Relaxed point defects in Pd2Nb (I4/mmm)

Each is one defect in a periodic cell, named by the atoms that it adds and removes. Nearby atoms may have rearranged, and its site needn't be the most stable one. Unless it was free, the lattice is the bulk crystal's, which may come from another functional.

One Pd vacancy (Nb16Pd31), relaxed in r2SCAN:
47
Lattice="6.7341 6.7341 0 -6.7341 6.7341 0 0 -6.7341 8.4162" pbc="T T T"
Nb -3.367 3.367 0.008
Nb 3.367 3.367 0.008
Pd -1.574 1.574 1.398
Pd 1.574 1.574 1.398
Pd -1.671 5.063 1.358
Pd 1.671 5.063 1.358
Pd -5.161 5.161 1.398
Pd 5.161 5.161 1.398
Pd -1.671 8.405 1.358
Pd 1.671 8.405 1.358
Pd 0 3.337 2.821
Pd -3.367 3.367 2.769
Pd 3.367 3.367 2.769
Pd -3.397 6.734 2.821
Pd 0 6.734 2.834
Pd 3.397 6.734 2.821
Pd 0 10.131 2.821
Nb -1.67 1.67 4.167
Nb 1.67 1.67 4.167
Nb -1.685 5.049 4.194
Nb 1.685 5.049 4.194
Nb -5.064 5.064 4.167
Nb 5.064 5.064 4.167
Nb -1.685 8.419 4.194
Nb 1.685 8.419 4.194
Pd 0 0 5.44
Pd -3.367 3.367 5.527
Pd 3.367 3.367 5.527
Pd 0 -3.391 5.569
Pd -3.391 0 5.569
Pd 3.391 0 5.569
Pd 0 3.391 5.569
Pd 0 6.734 5.609
Pd -1.681 -1.681 7.01
Pd 1.681 -1.681 7.01
Pd -5.014 1.72 7.043
Pd -1.681 1.681 7.01
Pd 1.681 1.681 7.01
Pd 5.014 1.72 7.043
Pd -1.72 5.014 7.043
Pd 1.72 5.014 7.043
Nb 0 6.734 8.35
Nb 0 -3.371 8.413
Nb -3.371 0 8.413
Nb 0 0 8.382
Nb 3.371 0 8.413
Nb 0 3.371 8.413
